Relaxed surfaces of PdHfF6 (R-3)

Miller indices refer to the conventional cell with roughly a = 5.5 Å, c = 14.7 Å. A slab's termination, or an adsorbate's site, needn't be the most stable one. Unless it was free, the lattice is the bulk crystal's, which may come from another functional.

A (01-12) slab with CO added as an adsorbate (1 C, 24 F, 4 Hf, 1 O and 4 Pd atoms), relaxed in r2SCAN with the first 18 atoms held:
34
Lattice="5.7917 0 0 0 10.701 0 0 0 22.6675" pbc="T T F"
F 0.31 0.754 6.276
F 0.31 6.104 6.276
F 5.115 3.729 7.632
F 2.118 4.308 7.602
F 5.115 9.079 7.632
F 2.118 9.659 7.602
Hf 0.444 0.004 8.023
Hf 0.444 5.355 8.023
Pd 3.353 2.677 8.224
Pd 3.353 8.027 8.224
F 4.561 0.958 8.628
F 1.588 1.553 8.637
F 4.561 6.309 8.628
F 1.588 6.903 8.637
F 0.626 4.664 9.963
F 0.626 10.014 9.963
F 3.543 3.362 10.205
F 3.543 8.712 10.205
F 2.64 6.413 11.422
F 5.434 7.065 11.435
F 2.624 1.01 11.514
F 5.416 1.631 11.547
Pd 0.839 5.335 12.008
Pd 0.843 10.62 11.958
Hf 3.732 2.595 12.11
Hf 3.754 7.949 12.088
F 2.017 3.569 12.512
F 4.81 4.24 12.5
F 2.075 8.967 12.586
F 4.877 9.557 12.57
F 3.893 7.109 13.815
F 3.857 1.905 13.889
C 0.962 5.924 13.972
O 0.989 6.138 15.073

A (01-12) slab (24 F, 4 Hf and 4 Pd atoms), relaxed in r2SCAN with the first 18 atoms held:
32
Lattice="5.7917 0 0 0 10.701 0 0 0 22.6675" pbc="T T F"
F 0.31 0.754 6.276
F 0.31 6.104 6.276
F 5.115 3.729 7.632
F 2.118 4.308 7.602
F 5.115 9.079 7.632
F 2.118 9.659 7.602
Hf 0.444 0.004 8.023
Hf 0.444 5.355 8.023
Pd 3.353 2.677 8.224
Pd 3.353 8.027 8.224
F 4.561 0.958 8.628
F 1.588 1.553 8.637
F 4.561 6.309 8.628
F 1.588 6.903 8.637
F 0.626 4.664 9.963
F 0.626 10.014 9.963
F 3.543 3.362 10.205
F 3.543 8.712 10.205
F 2.592 1.133 11.54
F 5.414 1.739 11.542
F 2.597 6.475 11.538
F 5.408 7.082 11.54
Pd 0.82 0.01 11.941
Pd 0.822 5.36 11.941
Hf 3.733 2.684 12.146
Hf 3.731 8.032 12.146
F 4.845 4.319 12.53
F 4.847 9.662 12.531
F 2.058 3.728 12.566
F 2.051 9.071 12.559
F 3.878 1.942 13.894
F 3.872 7.296 13.898
